Relaxed crystal structures

YGa (Cmcm), relaxed in PBE:
{"group": "Cmcm", "cell": {"a": 4.342, "b": 10.915, "c": 4.071}, "sites": [["Y", "4c", 0, 0.1394, 0.25], ["Ga", "4c", 0, 0.4237, 0.25]]}

ZrSi (Cmcm), relaxed in PBE:
{"group": "Cmcm", "cell": {"a": 3.774, "b": 9.957, "c": 3.769}, "sites": [["Zr", "4c", 0, 0.1451, 0.25], ["Si", "4c", 0, 0.4213, 0.25]]}
